Relaxed structures: Sc3AlN

In Sc3AlN, every Sc atom was replaced by Y or Lu. Each began in the structure of Sc3AlN, and the atoms and the lattice relaxed within its symmetry.

Sc3AlN (Pm-3m), relaxed in r2SCAN (VASP):
{"group": "Pm-3m", "cell": {"a": 4.412}, "sites": [["Al", "1a", 0, 0, 0], ["N", "1b", 0.5, 0.5, 0.5], ["Sc", "3c", 0, 0.5, 0.5]]}

Sc3AlN (Pm-3m), relaxed in OFR2 (VASP):
{"group": "Pm-3m", "cell": {"a": 4.386}, "sites": [["Al", "1a", 0, 0, 0], ["N", "1b", 0.5, 0.5, 0.5], ["Sc", "3c", 0, 0.5, 0.5]]}

Y3AlN (Pm-3m), relaxed in OFR2 (VASP):
{"group": "Pm-3m", "cell": {"a": 4.737}, "sites": [["Al", "1a", 0, 0, 0], ["N", "1b", 0.5, 0.5, 0.5], ["Y", "3c", 0, 0.5, 0.5]]}

Lu3AlN (Pm-3m), relaxed in LDA (GPAW):
{"group": "Pm-3m", "cell": {"a": 4.531}, "sites": [["Al", "1a", 0, 0, 0], ["Lu", "3c", 0, 0.5, 0.5], ["N", "1b", 0.5, 0.5, 0.5]]}

Lu3AlN (Pm-3m), relaxed in OFR2 (VASP):
{"group": "Pm-3m", "cell": {"a": 4.581}, "sites": [["Al", "1a", 0, 0, 0], ["Lu", "3c", 0, 0.5, 0.5], ["N", "1b", 0.5, 0.5, 0.5]]}

Y3AlN (Pm-3m), held on the lattice of Sc3AlN, relaxed in r2SCAN (VASP):
{"group": "Pm-3m", "cell": {"a": 4.412}, "sites": [["Al", "1a", 0, 0, 0], ["N", "1b", 0.5, 0.5, 0.5], ["Y", "3c", 0, 0.5, 0.5]]}

Y3AlN (Pm-3m), held on the lattice of Sc3AlN, relaxed in PBEsol (VASP):
{"group": "Pm-3m", "cell": {"a": 4.375}, "sites": [["Al", "1a", 0, 0, 0], ["N", "1b", 0.5, 0.5, 0.5], ["Y", "3c", 0, 0.5, 0.5]]}

Y3AlN (Pm-3m), held on the lattice of Sc3AlN, relaxed in LDA (GPAW):
{"group": "Pm-3m", "cell": {"a": 4.325}, "sites": [["Al", "1a", 0, 0, 0], ["N", "1b", 0.5, 0.5, 0.5], ["Y", "3c", 0, 0.5, 0.5]]}

Y3AlN (Pm-3m), held on the lattice of Sc3AlN, relaxed in OFR2 (VASP):
{"group": "Pm-3m", "cell": {"a": 4.386}, "sites": [["Al", "1a", 0, 0, 0], ["N", "1b", 0.5, 0.5, 0.5], ["Y", "3c", 0, 0.5, 0.5]]}
